Relaxed point defects in Hf2B3 (Cmcm)

Each is one defect in a periodic cell, named by the atoms that it adds and removes. Nearby atoms may have rearranged, and its site needn't be the most stable one. Unless it was free, the lattice is the bulk crystal's, which may come from another functional.

One interstitial Ni atom (B54Hf36Ni), relaxed in r2SCAN with the lattice free:
91
Lattice="0 0 -9.5089 5.2712 10.1111 0 21.0847 20.2222 0" pbc="T T T"
B 10.584 13.245 -8.764
B 19.273 23.356 -8.764
B 22.835 23.643 -8.783
Hf 5.3 6.033 -8.75
B 7.022 7.802 -8.74
B 7.022 9.614 -8.736
Hf 8.823 11.43 -8.748
Hf 14.014 16.144 -8.75
B 15.797 17.9 -8.734
B 15.808 19.717 -8.733
B 19.32 19.717 -8.733
Hf 17.564 21.521 -8.739
Hf 21.034 21.541 -8.748
Hf 22.835 26.211 -8.686
B 24.602 28.011 -8.734
Ni 1.751 2.304 -7.144
Hf 3.856 4.085 -7.144
B 7.022 6.871 -7.144
Hf 5.266 8.713 -7.144
Hf 8.778 8.713 -7.144
B 7.022 10.459 -7.144
B 10.545 10.51 -7.144
B 10.593 12.305 -7.144
Hf 12.293 14.152 -7.144
B 15.763 16.983 -7.144
Hf 17.564 18.797 -7.144
B 19.312 20.621 -7.144
B 19.264 22.416 -7.144
Hf 20.729 24.307 -7.144
B 22.835 24.441 -7.144
B 24.636 27.094 -7.144
B 7.022 9.614 -5.553
B 15.797 17.9 -5.555
B 15.808 19.717 -5.555
B 19.32 19.717 -5.555
Hf 22.835 26.211 -5.603
B 24.602 28.011 -5.555
Hf 5.3 6.033 -5.539
B 7.022 7.802 -5.548
Hf 8.823 11.43 -5.54
B 10.584 13.245 -5.525
Hf 14.014 16.144 -5.539
Hf 17.564 21.521 -5.55
Hf 21.034 21.541 -5.54
B 19.273 23.356 -5.525
B 22.835 23.643 -5.505
B 1.751 2.308 -3.981
Hf 3.53 4.06 -3.967
B 7.022 6.853 -3.961
Hf 5.267 8.717 -3.965
Hf 8.777 8.717 -3.965
B 10.537 10.522 -3.966
B 7.022 10.558 -3.99
B 10.554 12.353 -3.96
Hf 12.293 14.163 -3.963
B 15.804 16.951 -3.976
Hf 17.564 18.801 -3.974
B 19.32 20.633 -3.966
B 19.303 22.464 -3.96
Hf 21.056 24.282 -3.967
B 24.595 27.062 -3.976
B 1.751 3.202 -2.39
Hf 5.266 5.999 -2.39
B 7.022 7.802 -2.39
B 7.022 9.647 -2.39
Hf 8.777 11.454 -2.39
B 10.549 13.303 -2.39
Hf 14.048 16.11 -2.39
B 15.806 17.894 -2.39
B 15.814 19.721 -2.39
B 19.314 19.721 -2.39
Hf 17.564 21.54 -2.39
Hf 21.079 21.565 -2.39
B 19.308 23.414 -2.39
Hf 22.835 26.231 -2.39
B 24.593 28.005 -2.39
B 1.751 2.308 -0.798
Hf 3.53 4.06 -0.812
B 7.022 6.853 -0.818
Hf 5.267 8.717 -0.815
Hf 8.777 8.717 -0.815
B 10.537 10.522 -0.813
B 7.022 10.558 -0.79
B 10.554 12.353 -0.819
Hf 12.293 14.163 -0.816
B 15.804 16.951 -0.804
Hf 17.564 18.801 -0.806
B 19.32 20.633 -0.813
B 19.303 22.464 -0.819
Hf 21.056 24.282 -0.812
B 24.595 27.062 -0.804
